Relaxed point defects in Mg2Ge2As3P (C2)

Each is one defect in a periodic cell, named by the atoms that it adds and removes. Nearby atoms may have rearranged, and its site needn't be the most stable one. Unless it was free, the lattice is the bulk crystal's, which may come from another functional.

One interstitial Te atom (As18Ge12Mg12P6Te, charge -2), relaxed in r2SCAN:
49
Lattice="-3.4533 8.8984 -5.2076 3.4533 8.8984 5.2076 5.5047 0 -10.4165" pbc="T T T"
As 3.258 7.228 -11.834
As 3.405 13.119 -11.207
Mg 1.254 8.758 -11.059
Te 4.417 2.961 -10.93
As 5.39 16.238 -10.45
Mg 3.541 5.652 -9.744
As 5.89 4.559 -9.407
As 1.954 10.29 -9.063
Mg 4.243 11.608 -9.122
Ge 5.795 8.463 -8.535
Ge 6.01 14.821 -8.524
Ge 6.059 2.802 -7.82
P 3.92 7.263 -7.849
P 4.087 1.491 -7.698
P 4.201 13.642 -7.619
Ge 2.214 8.744 -7.204
Ge 2.298 14.88 -7.206
Ge 2.233 2.799 -7.119
As 5.989 10.296 -7.085
As 0.246 7.429 -6.675
As 0.561 13.26 -6.74
Mg -1.717 9.081 -5.958
Mg 4.752 5.805 -5.926
Mg 4.314 11.773 -5.843
As 2.793 4.225 -5.237
As 2.454 10.099 -5.172
As 2.688 16.142 -5.144
Mg 6.926 9.175 -4.762
Mg 0.844 5.939 -4.648
Mg 0.654 11.899 -4.523
As 5.131 7.432 -3.877
As 4.961 13.155 -3.758
As -1.212 10.306 -3.686
Ge 3.495 2.808 -3.365
Ge 3.203 8.781 -3.272
Ge 3.155 14.711 -3.215
P 1.532 1.768 -2.738
P 1.426 7.415 -2.66
P 1.272 13.453 -2.639
Ge 0.445 3.862 -2.394
Ge -0.434 8.683 -2.067
Ge -0.554 14.696 -1.875
As 3.794 10.251 -1.405
Mg 1.91 5.729 -0.811
Mg 1.766 11.733 -0.836
As 0.097 9.864 -0.081
Mg 4.245 8.926 0.792
As 2.238 13.352 1.065
As 2.337 7.252 1.444

One interstitial Te atom (As18Ge12Mg12P6Te), relaxed in r2SCAN:
49
Lattice="-3.4533 8.8984 -5.2076 3.4533 8.8984 5.2076 5.5047 0 -10.4165" pbc="T T T"
As 3.154 7.362 -11.782
As 3.204 13.263 -11.746
Mg 1.2 8.91 -11.093
As 5.522 4.2 -10.371
As 5.489 16.142 -10.376
Mg 3.611 5.871 -9.712
Mg 3.796 11.866 -9.6
As 1.834 10.315 -9.02
Ge 6.164 8.604 -8.618
Ge 5.98 2.874 -8.352
Ge 6.033 14.806 -8.415
P 4.2 7.509 -7.843
P 4.113 13.639 -7.82
P 4.106 1.657 -7.733
Ge 2.224 2.913 -7.158
Ge 2.313 8.802 -7.177
Ge 2.276 14.923 -7.184
As 7.529 9.796 -6.934
As 0.37 7.473 -6.56
As 0.629 13.227 -6.62
Mg 4.698 5.946 -5.907
Mg -1.647 8.982 -5.925
Te 5.182 10.326 -5.927
Mg 3.57 12.451 -5.688
As 2.803 4.287 -5.21
As 2.339 10.084 -5.057
As 2.791 16.149 -5.134
Mg 0.913 5.979 -4.499
Mg 7.05 8.944 -4.383
Mg 0.634 11.951 -4.337
As -1.08 4.455 -3.8
As 5.055 7.426 -3.772
As -1.178 10.276 -3.723
As 5.022 13.353 -3.737
Ge 3.455 2.903 -3.297
Ge 3.174 8.827 -3.147
Ge 3.254 14.838 -3.11
P 1.582 1.724 -2.634
P 1.385 7.483 -2.509
P 1.414 13.512 -2.525
Ge -0.292 2.99 -2.053
Ge -0.477 8.777 -1.922
Ge -0.469 14.741 -1.925
As 3.853 10.325 -1.349
Mg 1.961 5.724 -0.77
Mg 1.918 11.867 -0.673
As 0.09 10.132 0.011
Mg 4.363 8.919 0.783
As 2.518 7.126 1.284

One interstitial Te atom (As18Ge12Mg12P6Te, charge +2), loosely relaxed in r2SCAN:
49
Lattice="-3.4533 8.8984 -5.2076 3.4533 8.8984 5.2076 5.5047 0 -10.4165" pbc="T T T"
As 3.472 6.979 -11.945
As 3.096 13.183 -11.897
Mg 1.185 10.899 -10.824
Te 1.556 8.053 -10.466
Mg 3.893 11.91 -9.748
Mg 3.596 5.789 -9.57
Ge 5.954 2.863 -8.586
Ge 5.994 14.639 -8.601
Ge 6.031 8.747 -8.408
As 1.926 10.775 -8.347
P 4.09 1.608 -7.962
P 4.206 7.444 -7.778
P 4.176 13.453 -7.814
Ge 2.163 2.784 -7.306
Ge 2.261 14.676 -7.292
Ge 2.317 8.664 -7.147
As 0.4 7.251 -6.672
As 6.591 10.291 -6.622
Mg 4.516 11.717 -5.998
Mg 4.635 5.846 -5.881
Mg -1.559 8.787 -5.936
As 2.786 4.081 -5.244
As 2.723 10.031 -5.176
As 2.627 15.898 -5.173
Mg 0.848 11.755 -4.567
Mg 0.904 5.835 -4.538
Mg 7.077 8.786 -4.545
As 5.015 13.179 -3.863
As 5.084 7.315 -3.809
As -1.165 10.26 -3.843
Ge 3.209 8.73 -3.216
Ge 3.174 14.564 -3.174
Ge 3.16 2.946 -3.056
P 1.329 7.48 -2.653
P 1.306 13.316 -2.612
P 1.372 1.58 -2.54
Ge -0.523 2.853 -1.988
Ge -0.481 8.821 -2.035
Ge -0.506 14.638 -2
As 3.846 10.208 -1.417
As 3.787 4.525 -1.321
Mg 1.791 6.026 -0.679
Mg 1.864 11.712 -0.748
As -0.005 4.25 -0.071
As -0.012 16.027 -0.08
As 0.005 10.042 0.003
Mg 4.363 8.92 0.752
As 2.365 13.176 1.334
As 2.405 7.328 1.452

One interstitial Te atom (As18Ge12Mg12P6Te, charge -1, atomic moments summing to 0.5 μB), loosely relaxed in r2SCAN:
49
Lattice="-3.4533 8.8984 -5.2076 3.4533 8.8984 5.2076 5.5047 0 -10.4165" pbc="T T T"
As 3.264 7.226 -11.814
As 3.315 13.235 -11.357
Te 4.286 2.812 -11.057
Mg 1.249 8.742 -11.074
As 5.473 16.226 -10.45
Mg 3.559 5.672 -9.725
As 5.857 4.482 -9.579
Mg 4.013 11.728 -9.348
As 1.897 10.27 -9.079
Ge 5.882 8.518 -8.532
Ge 6.07 14.821 -8.53
Ge 6.053 2.823 -7.902
P 3.961 7.345 -7.868
P 4.101 1.543 -7.658
P 4.227 13.619 -7.709
Ge 2.215 8.765 -7.207
Ge 2.296 14.806 -7.19
Ge 2.226 2.832 -7.109
As 0.268 7.45 -6.657
As 5.792 9.97 -6.669
As 0.566 13.192 -6.722
Mg 4.685 5.888 -5.915
Mg -1.676 9.106 -5.946
Mg 4.289 11.911 -5.857
As 2.779 4.247 -5.22
As 2.515 10.106 -5.171
As 2.715 16.102 -5.166
Mg 0.86 5.992 -4.616
Mg 7.036 9.018 -4.543
Mg 0.689 11.873 -4.492
As 5.135 7.382 -3.811
As 4.973 13.2 -3.732
As -1.177 10.302 -3.649
Ge 3.471 2.801 -3.375
Ge 3.233 8.785 -3.255
Ge 3.168 14.74 -3.194
P 1.525 1.729 -2.76
P 1.427 7.465 -2.618
P 1.283 13.477 -2.648
Ge 0.409 3.8 -2.416
Ge -0.431 8.714 -1.984
Ge -0.525 14.734 -1.893
As 3.813 10.261 -1.407
Mg 1.914 5.686 -0.876
Mg 1.806 11.763 -0.864
As 0.098 9.976 -0.015
Mg 4.276 8.884 0.749
As 2.276 13.374 1.028
As 2.344 7.221 1.4

One interstitial Te atom (As18Ge12Mg12P6Te, charge +1, atomic moments summing to 0.5 μB), loosely relaxed in r2SCAN:
49
Lattice="-3.4533 8.8984 -5.2076 3.4533 8.8984 5.2076 5.5047 0 -10.4165" pbc="T T T"
As 3.167 7.351 -11.781
As 3.216 13.274 -11.784
Mg 1.215 8.896 -11.08
As 5.525 4.196 -10.371
As 5.534 16.132 -10.37
Mg 3.613 5.872 -9.699
Mg 3.779 11.883 -9.65
As 1.813 10.338 -9.025
Ge 6.111 8.632 -8.629
Ge 5.993 2.868 -8.368
Ge 6.051 14.787 -8.407
P 4.111 13.634 -7.863
P 4.198 7.527 -7.812
P 4.137 1.638 -7.716
Ge 2.246 2.894 -7.169
Ge 2.313 8.809 -7.22
Ge 2.28 14.933 -7.223
As 7.43 9.763 -6.893
As 0.415 7.454 -6.579
As 0.636 13.228 -6.638
Mg 4.69 5.912 -5.917
Mg -1.604 8.957 -5.93
Mg 3.402 12.563 -5.744
Te 5.315 10.604 -5.638
As 2.783 4.281 -5.222
As 2.778 16.162 -5.163
As 2.445 10.059 -5.088
Mg 0.9 5.952 -4.495
Mg 7.118 8.851 -4.304
Mg 0.642 11.941 -4.343
As -1.085 4.419 -3.78
As 5.033 7.422 -3.807
As 5.001 13.327 -3.759
As -1.159 10.255 -3.727
Ge 3.412 2.898 -3.305
Ge 3.167 8.794 -3.121
Ge 3.233 14.84 -3.142
P 1.554 1.686 -2.625
P 1.369 7.462 -2.511
P 1.412 13.508 -2.535
Ge -0.317 2.955 -2.03
Ge -0.473 8.774 -1.913
Ge -0.459 14.758 -1.926
As 3.867 10.321 -1.37
Mg 1.969 5.728 -0.755
Mg 1.932 11.871 -0.684
As 0.085 10.156 -0.002
Mg 4.352 8.916 0.766
As 2.478 7.168 1.306
